Relaxed structures from a DFT study of an O vacancy in a stack of amorphous HfO2 between TaN(001) electrodes

They can include metastable forms and reference structures, such as a clean host or a free molecule. Learned potentials proposed many of the starting structures, and made any amorphous part.

A periodic cell (Hf57N65O113Ta65), relaxed in r2SCAN:
300
Lattice="11.2093 0 0 0 11.2093 0 0.0931 0.4669 27.5963" pbc="T T T"
Ta 7.063 1.6 0.025
Ta 8.615 4.009 -0.001
N 10.991 4.523 0.027
Ta 8.239 8.525 0.047
Ta 2.999 0.721 0.143
Ta 4.718 3.132 0.131
Ta 6.358 5.625 0.066
N 8.431 6.274 0.059
Ta 10.54 6.932 0.066
N 5.8 8.036 0.137
Ta 1.014 9.318 0.074
Ta 9.788 10.893 0.081
N 0.727 0.252 0.194
N 9.316 1.943 0.206
Ta 0.355 2.37 0.222
Ta 1.976 4.806 0.16
Ta 3.573 7.522 0.203
N 3.297 9.752 0.249
Ta 5.392 10.41 0.175
N 7.601 10.636 0.18
Ta 1.591 7.202 2.027
Ta 2.329 2.922 2.131
N 8.897 4.21 2.081
Ta 3.976 5.477 2.076
N 7.958 8.325 2.064
Ta 4.991 1.142 2.178
Ta 6.729 3.681 2.16
N 6.197 5.843 2.185
N 10.613 6.721 2.247
Ta 10.139 8.904 2.202
N 9.67 11.207 2.236
N 2.72 0.795 2.264
Ta 9.165 2.131 2.316
N 0.192 2.324 2.335
N 4.524 3.319 2.307
Ta 8.4 6.245 2.259
N 1.216 9.254 2.301
N 5.551 10.174 2.261
Ta 0.598 0.09 2.401
N 7.143 1.467 2.42
N 1.852 5.079 2.423
N 3.698 7.675 2.416
Ta 5.86 8.004 2.437
Ta 3.36 9.878 2.447
Ta 7.684 10.471 2.383
Ta 10.964 4.543 2.455
N 4.187 5.335 4.31
Ta 7.965 8.482 4.292
Ta 2.851 0.56 4.414
N 4.942 1.154 4.415
Ta 0.159 2.588 4.43
N 6.736 3.809 4.365
Ta 8.946 4.147 4.372
Ta 6.254 6.007 4.387
Ta 10.512 6.625 4.429
N 1.515 7.216 4.378
Ta 5.351 10.207 4.449
Ta 9.844 10.937 4.432
N 9.265 1.878 4.516
N 2.377 2.877 4.484
Ta 1.044 9.438 4.507
N 0.7 0.456 4.579
Ta 4.638 3.265 4.649
Ta 2.068 5.114 4.613
N 8.392 6.308 4.594
Ta 3.771 7.479 4.575
N 10.143 8.77 4.568
N 7.572 10.646 4.639
Ta 7.078 1.594 4.683
N 11.113 4.648 4.73
N 5.831 8.137 4.727
N 3.219 9.603 4.658
N 8.014 8.397 6.357
N 2.938 0.829 6.578
N 0.139 2.336 6.621
N 8.773 4.272 6.586
Ta 4.012 5.572 6.627
N 6.258 5.8 6.627
N 0.976 9.168 6.621
Ta 5.071 1.268 6.701
Ta 9.188 2.102 6.7
Ta 6.721 3.61 6.666
N 1.863 4.871 6.692
N 10.634 6.712 6.658
Ta 1.633 7.051 6.684
N 3.696 7.792 6.745
N 5.364 10.253 6.693
N 9.744 11.053 6.665
Ta 0.798 0.199 6.776
N 7.232 1.291 6.81
N 4.415 3.425 6.754
Ta 3.103 9.9 6.797
Ta 2.256 2.79 6.927
Ta 5.936 8.039 6.887
Ta 10.905 4.519 6.981
Ta 8.397 6.408 6.99
Ta 10.026 8.84 6.976
Ta 7.603 10.369 7.03
Ta 2.78 0.749 8.828
Ta 4.696 3.224 8.827
Ta 1.982 5.179 8.813
N 4.129 5.464 8.841
N 1.601 7.244 8.826
Ta 0.993 9.312 8.806
N 4.944 1.03 8.9
Ta 7.012 1.712 8.883
N 9.27 1.96 8.861
Ta 0.227 2.518 8.867
N 6.787 3.825 8.86
Ta 9.008 4.122 8.932
Ta 6.258 5.991 8.875
Ta 10.546 6.817 8.922
Ta 3.937 7.648 8.881
Ta 5.445 10.038 8.912
Ta 9.81 11.043 8.861
N 0.651 0.339 8.99
N 3.201 9.755 9
N 2.465 2.963 9.143
N 11.133 4.719 9.246
Ta 8.003 8.472 9.241
N 7.581 10.706 9.181
N 8.439 6.276 9.278
N 10.1 8.922 9.326
N 5.957 8.029 9.677
O 6.831 1.448 10.889
O 2.007 5.187 10.923
O 1.123 9.278 10.851
O 3.028 0.778 10.966
O 0.308 2.556 10.993
O 9.159 4.136 10.982
O 6.361 5.755 11.01
O 3.675 7.717 10.985
O 5.056 10.16 11.034
O 9.734 11.223 11.026
O 4.627 3.117 11.078
O 10.466 6.837 11.079
Hf 7.776 10.821 11.323
Hf 2.43 3.007 11.37
Hf 8.366 5.945 11.511
Hf 3.002 9.773 11.466
Hf 11.145 4.691 11.64
Hf 10.475 8.99 11.573
Hf 5.011 1.045 11.79
Hf 5.738 7.674 11.754
Hf 10.843 1.328 12.548
Hf 2.789 6.403 12.47
Hf 5.355 4.222 12.831
O 4.73 6.174 12.81
O 0.06 10.553 12.806
O 6.427 11.205 12.83
O 7.516 7.331 12.853
O 3.187 4.28 13.037
O 2.462 8.36 12.966
O 1.789 1.879 13.064
O 7.333 4.304 13.111
O 9.66 5.471 13.113
O 8.937 1.695 13.249
O 3.392 10.742 13.249
O 0.984 5.745 13.296
O 8.658 10.02 13.299
O 10.823 3.334 13.442
O 4.973 2.223 13.486
O 10.595 8.18 13.51
O 5.319 8.604 13.633
Hf 1.555 3.773 14.108
Hf 8.922 3.711 14.151
Hf 7.617 0.493 14.333
Hf 7.293 8.438 14.516
Hf 10.8 6.497 14.618
Hf 3.534 8.864 14.602
Hf 10.482 9.961 14.598
Hf 2.365 0.662 14.708
O 0.158 0.92 14.652
O 5.322 4.343 15.023
O 3.046 6.936 15.044
O 1.679 9.918 15.117
O 7.024 2.097 15.327
O 2.809 2.698 15.368
O 6.591 10.166 15.353
O 4.219 0.452 15.581
O 9.372 5.328 15.579
Hf 4.868 2.422 15.687
O 0.783 4.995 15.745
O 9.036 8.717 15.712
O 9.074 11.362 15.684
O 6.702 7.083 15.776
O 9.444 2.79 16.038
O 0.576 7.599 16.046
Hf 5.997 5.476 16.539
Hf 10.863 1.271 16.562
O 10.927 10.329 16.63
Hf 2.184 6.189 16.726
O 3.634 9.299 16.702
O 1.693 0.895 16.926
Hf 5.461 10.579 17.018
Hf 1.32 9.239 17.098
O 4.138 5.7 17.206
O 5.758 1.41 17.288
O 7.048 3.88 17.289
Hf 10.163 4.515 17.281
Hf 7.814 1.834 17.353
O 0.369 3.041 17.422
Hf 9.064 9.8 17.491
O 7.399 10.923 17.762
O 4.12 3.067 17.914
O 9.607 0.725 18.103
O 2.241 7.629 18.068
Hf 2.096 2.448 18.233
O 5.646 8.865 18.27
O 8.832 5.6 18.441
O 0.066 5.92 18.471
O 9.211 3.141 18.581
O 2.267 4.697 18.6
O 10.794 8.758 18.555
O 6.195 5.796 18.737
O 8.229 8.303 18.66
O 4.354 11.044 18.725
Hf 3.712 8.943 18.899
O 1.915 10.012 18.945
Hf 4.247 5.048 19.238
Hf 4.961 1.625 19.301
O 6.944 2.27 19.317
Hf 7.529 4.291 19.331
Hf 9.744 7.164 19.404
O 0.741 1.645 19.62
O 4.21 7.104 19.616
Hf 6.457 7.708 19.732
Hf 9.94 1.661 19.953
O 3.108 2.172 20.082
Hf 1.278 5.644 20.163
O 10.429 10.868 20.433
Hf 0.77 9.635 20.498
O 5.467 3.93 20.613
O 8.377 0.711 20.786
O 8.017 6.643 20.773
O 1.672 7.643 20.878
O 8.533 3.455 20.983
O 0.749 3.908 21.011
O 3.201 5.338 21.046
O 10.626 6.011 21.033
O 4.217 9.217 20.963
O 7.09 9.27 21.014
O 5.538 0.843 21.088
O 10.227 8.537 21.109
Hf 1.559 1.958 21.524
O 5.628 6.871 21.523
Hf 8.886 10.172 21.678
Hf 7.153 1.893 21.81
Hf 3.569 7.407 21.845
O 1.701 10.95 21.765
Hf 10.133 4.17 22.045
Hf 5.6 10.242 22.137
Hf 4.587 4.255 22.548
Hf 7.242 6.893 22.708
O 2.902 3.074 22.785
Hf 10.455 7.309 22.764
O 7.171 11.293 22.906
O 9.159 5.77 23.166
O 8.716 8.456 23.184
O 9.858 11.081 23.206
O 5.855 2.6 23.271
O 6.503 5.055 23.326
O 2.654 8.665 23.319
O 8.727 2.713 23.378
O 3.912 6.026 23.381
O 5.931 8.553 23.448
O 4.241 11.127 23.418
O 1.193 1.347 23.628
O 11.224 3.735 23.637
O 0.789 6.361 23.627
Hf 2.33 10.704 23.796
O 11.22 8.878 23.881
Hf 10.396 1.711 24.08
Hf 7.408 3.762 24.698
Hf 2.276 2.929 24.788
Hf 9.58 9.759 24.825
Hf 5.259 1.211 24.881
O 4.239 3.766 24.877
Hf 1.519 7.883 25.014
O 3.08 1.177 25.346
Hf 11.097 5.046 25.261
Hf 4.213 5.769 25.406
O 7.138 1.891 25.482
Hf 5.847 8.604 25.477
O 9.853 0.481 25.627
O 9.141 4.425 25.564
O 2.026 5.167 25.573
O 6.131 6.555 25.55
O 3.731 7.825 25.609
O 7.848 9.005 25.632
O 1.672 9.886 25.558
O 10.774 6.993 25.658
O 5.52 10.582 25.686
O 0.395 2.837 25.752
N 6.671 4.148 26.678
N 10.357 9.38 26.731
N 5.044 1.649 26.905
N 1.613 7.522 27.331
N 2.629 3.24 27.41
N 4.237 5.775 27.508

A periodic cell (Hf57N65O113Ta65), relaxed in HSE06:
300
Lattice="11.2093 0 0 0 11.2093 0 0.0931 0.4669 27.5963" pbc="T T T"
Ta 7.059 1.594 0.036
Ta 8.614 4.006 0.028
Ta 4.718 3.136 0.144
N 11.004 4.506 0.057
Ta 6.358 5.615 0.087
N 8.435 6.267 0.081
Ta 10.55 6.931 0.099
N 5.801 8.042 0.148
Ta 8.241 8.525 0.064
Ta 1.014 9.32 0.102
Ta 9.794 10.892 0.103
N 0.731 0.26 0.213
Ta 3.023 0.726 0.155
N 9.318 1.929 0.227
Ta 0.36 2.365 0.248
Ta 1.996 4.818 0.193
Ta 3.579 7.512 0.236
Ta 5.397 10.403 0.201
N 7.612 10.627 0.198
N 3.292 9.77 0.267
Ta 2.315 2.93 2.145
N 8.909 4.197 2.104
Ta 3.98 5.483 2.088
Ta 1.593 7.226 2.069
N 7.972 8.311 2.077
Ta 5.006 1.16 2.179
Ta 6.737 3.678 2.19
N 6.194 5.838 2.187
Ta 10.129 8.893 2.188
N 2.748 0.816 2.254
Ta 9.157 2.121 2.32
N 4.525 3.326 2.305
Ta 8.386 6.226 2.266
N 10.607 6.714 2.272
N 1.189 9.262 2.343
N 5.523 10.176 2.289
N 9.681 11.152 2.279
Ta 0.634 0.109 2.425
N 7.149 1.467 2.421
N 0.179 2.332 2.351
N 1.859 5.1 2.437
N 3.712 7.685 2.433
Ta 5.883 7.993 2.445
Ta 7.649 10.462 2.403
Ta 10.978 4.545 2.471
Ta 3.346 9.892 2.458
N 4.197 5.347 4.32
Ta 7.969 8.512 4.288
Ta 2.898 0.573 4.392
N 4.958 1.176 4.396
Ta 0.183 2.6 4.44
N 6.744 3.804 4.38
Ta 8.966 4.156 4.381
Ta 6.262 6.019 4.377
Ta 10.523 6.616 4.442
N 1.523 7.218 4.412
N 9.277 1.898 4.508
N 2.387 2.895 4.489
N 10.142 8.787 4.524
Ta 1.026 9.456 4.545
Ta 5.363 10.235 4.472
Ta 9.9 10.97 4.471
N 0.759 0.48 4.574
Ta 2.081 5.124 4.615
N 8.401 6.326 4.58
Ta 3.785 7.485 4.583
N 7.603 10.659 4.645
Ta 7.08 1.582 4.68
Ta 4.632 3.275 4.652
N 11.129 4.654 4.728
N 5.829 8.152 4.701
N 3.216 9.622 4.652
N 8.019 8.421 6.339
N 2.956 0.828 6.56
N 0.151 2.339 6.616
N 8.779 4.271 6.597
Ta 4.016 5.587 6.619
N 6.273 5.818 6.632
N 0.978 9.186 6.643
Ta 0.829 0.218 6.745
Ta 5.077 1.271 6.668
Ta 9.203 2.105 6.684
Ta 6.729 3.61 6.652
N 1.875 4.873 6.685
N 10.649 6.723 6.662
Ta 1.64 7.055 6.7
N 3.703 7.804 6.739
N 5.382 10.256 6.701
N 9.763 11.069 6.667
N 7.242 1.329 6.81
N 4.441 3.434 6.756
Ta 3.111 9.91 6.79
Ta 2.282 2.781 6.895
Ta 5.955 8.049 6.856
Ta 10.921 4.507 6.968
Ta 8.418 6.429 6.956
Ta 10.024 8.859 6.954
Ta 7.621 10.396 7.011
Ta 2.803 0.754 8.803
N 9.272 1.971 8.845
Ta 0.222 2.528 8.843
Ta 4.709 3.239 8.808
N 6.8 3.83 8.839
Ta 1.996 5.204 8.789
N 4.143 5.482 8.835
N 1.618 7.252 8.839
Ta 1.016 9.289 8.796
Ta 9.794 11.053 8.841
N 0.654 0.319 8.934
N 4.955 1.052 8.87
Ta 7.011 1.725 8.871
Ta 9.034 4.131 8.911
Ta 6.268 6.017 8.859
Ta 10.547 6.84 8.899
Ta 3.966 7.664 8.867
Ta 5.473 10.033 8.9
N 3.219 9.763 8.983
N 2.459 2.97 9.102
N 11.147 4.737 9.21
N 8.45 6.267 9.221
Ta 8.014 8.474 9.206
N 7.587 10.714 9.165
N 10.114 8.946 9.29
N 5.968 8.043 9.697
O 1.126 9.299 10.841
O 3.04 0.787 10.946
O 6.842 1.454 10.864
O 2.013 5.177 10.893
O 0.302 2.554 10.966
O 9.167 4.164 10.958
O 6.402 5.769 10.988
O 3.692 7.725 10.966
O 5.06 10.193 11.008
O 9.737 11.224 11.008
O 4.631 3.117 11.058
O 10.468 6.851 11.053
Hf 2.428 2.997 11.337
Hf 7.78 10.829 11.301
Hf 3.016 9.771 11.446
Hf 8.404 5.985 11.472
Hf 11.158 4.683 11.612
Hf 10.477 9.005 11.557
Hf 5.019 1.054 11.757
Hf 5.753 7.648 11.753
Hf 2.798 6.388 12.423
Hf 10.845 1.333 12.539
Hf 5.359 4.201 12.842
O 4.732 6.152 12.777
O 7.529 7.331 12.844
O 11.25 10.555 12.802
O 6.439 11.221 12.803
O 2.482 8.34 12.945
O 1.777 1.867 13.037
O 3.19 4.272 12.999
O 7.328 4.276 13.132
O 9.67 5.473 13.089
O 3.375 10.726 13.237
O 8.942 1.693 13.252
O 1 5.74 13.262
O 8.651 10.021 13.293
O 10.828 3.334 13.417
O 4.976 2.213 13.468
O 10.592 8.183 13.5
O 5.323 8.589 13.62
Hf 8.937 3.716 14.135
Hf 1.563 3.765 14.07
Hf 7.615 0.479 14.325
Hf 7.287 8.424 14.516
O 0.161 0.919 14.646
Hf 10.825 6.487 14.591
Hf 3.529 8.865 14.587
Hf 10.467 9.962 14.593
Hf 2.352 0.656 14.694
O 5.305 4.325 15.026
O 3.055 6.949 15.059
O 1.678 9.909 15.119
O 6.997 2.056 15.341
O 2.812 2.676 15.32
O 6.579 10.154 15.341
O 4.208 0.436 15.568
O 9.406 5.323 15.561
Hf 4.857 2.397 15.675
O 0.816 4.99 15.712
O 9.025 8.728 15.709
O 9.083 11.36 15.669
O 6.697 7.057 15.761
O 9.424 2.794 16.034
O 0.573 7.584 16.042
Hf 5.981 5.464 16.54
Hf 10.85 1.274 16.555
O 10.923 10.328 16.628
Hf 2.19 6.186 16.71
O 3.632 9.298 16.703
O 1.674 0.924 16.927
Hf 5.449 10.574 17.015
Hf 1.309 9.221 17.095
O 4.127 5.674 17.215
O 5.727 1.403 17.298
O 7.03 3.874 17.287
Hf 10.142 4.509 17.288
Hf 7.787 1.829 17.353
O 0.346 3.046 17.428
Hf 9.06 9.802 17.488
O 7.391 10.922 17.734
O 4.083 3.045 17.934
O 9.593 0.725 18.098
O 2.241 7.623 18.058
Hf 2.067 2.452 18.262
O 5.64 8.859 18.275
O 8.813 5.594 18.445
O 11.252 5.906 18.494
O 9.185 3.133 18.582
O 2.253 4.691 18.628
O 10.785 8.754 18.563
O 6.181 5.784 18.743
O 8.226 8.31 18.668
O 4.355 11.027 18.733
Hf 3.706 8.939 18.897
O 1.906 9.997 18.942
Hf 4.939 1.615 19.31
O 6.922 2.264 19.314
Hf 7.512 4.275 19.333
Hf 4.232 5.051 19.254
Hf 9.727 7.157 19.415
O 0.712 1.655 19.643
O 4.205 7.104 19.624
Hf 6.453 7.705 19.735
Hf 9.915 1.648 19.957
O 3.082 2.142 20.099
Hf 1.26 5.638 20.18
O 10.41 10.863 20.443
Hf 0.753 9.633 20.494
O 5.44 3.926 20.625
O 8.361 0.706 20.804
O 8.008 6.655 20.775
O 1.662 7.638 20.882
O 8.511 3.45 20.99
O 0.733 3.908 21.043
O 4.204 9.21 20.973
O 7.08 9.266 21.03
O 5.529 0.842 21.104
O 3.187 5.346 21.061
O 10.61 6.006 21.051
O 10.224 8.536 21.122
Hf 1.54 1.959 21.545
O 5.621 6.874 21.528
Hf 8.875 10.167 21.697
Hf 7.141 1.88 21.837
Hf 3.559 7.402 21.849
O 1.677 10.941 21.784
Hf 10.11 4.16 22.064
Hf 5.587 10.233 22.142
Hf 4.577 4.253 22.575
Hf 7.229 6.897 22.714
O 2.891 3.07 22.805
Hf 10.441 7.304 22.777
O 7.151 11.29 22.921
O 9.133 5.777 23.167
O 8.71 8.458 23.192
O 9.835 11.078 23.232
O 5.849 2.602 23.297
O 6.491 5.06 23.348
O 2.63 8.655 23.337
O 8.719 2.72 23.395
O 3.906 6.029 23.392
O 4.239 11.102 23.444
O 5.932 8.547 23.467
O 1.188 1.344 23.652
O 11.195 3.732 23.663
O 0.756 6.353 23.661
Hf 2.323 10.687 23.807
O 11.199 8.862 23.911
Hf 10.39 1.708 24.096
Hf 7.403 3.768 24.721
Hf 2.282 2.922 24.809
Hf 5.269 1.19 24.9
O 4.222 3.79 24.886
Hf 9.579 9.756 24.851
Hf 1.499 7.88 25.044
Hf 11.099 5.038 25.295
O 3.095 1.181 25.359
Hf 4.192 5.788 25.423
O 7.142 1.892 25.5
Hf 5.848 8.598 25.498
O 9.136 4.43 25.594
O 2.025 5.193 25.604
O 6.117 6.554 25.584
O 3.728 7.835 25.633
O 1.661 9.88 25.573
O 9.872 0.473 25.651
O 10.787 6.986 25.706
O 7.852 8.997 25.655
O 5.528 10.573 25.72
O 0.407 2.852 25.773
N 6.675 4.142 26.699
N 10.353 9.375 26.76
N 5.052 1.646 26.914
N 2.621 3.241 27.439
N 1.618 7.526 27.379
N 4.242 5.77 27.526
